Relaxed crystal structures

Cu2O(SO4) (Fddd), relaxed in r2SCANh:
{"group": "Fddd", "origin": 2, "cell": {"a": 7.177, "b": 8.934, "c": 10.986}, "sites": [["Cu", "16c", 0, 0, 0], ["O", "8a", 0.125, 0.125, 0.125], ["S", "8b", 0.125, 0.125, 0.625], ["O", "32h", 0.7408, 0.0272, 0.049]]}

CuNiO(SO4) (C2/c), relaxed in r2SCANh:
{"group": "C2/c", "cell": {"a": 7.359, "b": 8.041, "c": 6.974, "beta": 123.53}, "sites": [["Ni", "4a", 0, 0, 0], ["Cu", "4c", 0.25, 0.25, 0], ["S", "4e", 0, 0.3499, 0.25], ["O", "4e", 0, 0.8684, 0.25], ["O", "8f", 0.0759, 0.238, 0.1393], ["O", "8f", 0.8182, 0.4546, 0.0838]]}

CuNiO(SO4) (C2/c), relaxed in r2SCAN:
{"group": "C2/c", "cell": {"a": 7.377, "b": 8.071, "c": 6.981, "beta": 123.58}, "sites": [["Ni", "4a", 0, 0, 0], ["Cu", "4c", 0.25, 0.25, 0], ["S", "4e", 0, 0.3495, 0.25], ["O", "4e", 0, 0.8703, 0.25], ["O", "8f", 0.0756, 0.2374, 0.1385], ["O", "8f", 0.8176, 0.4544, 0.0833]]}
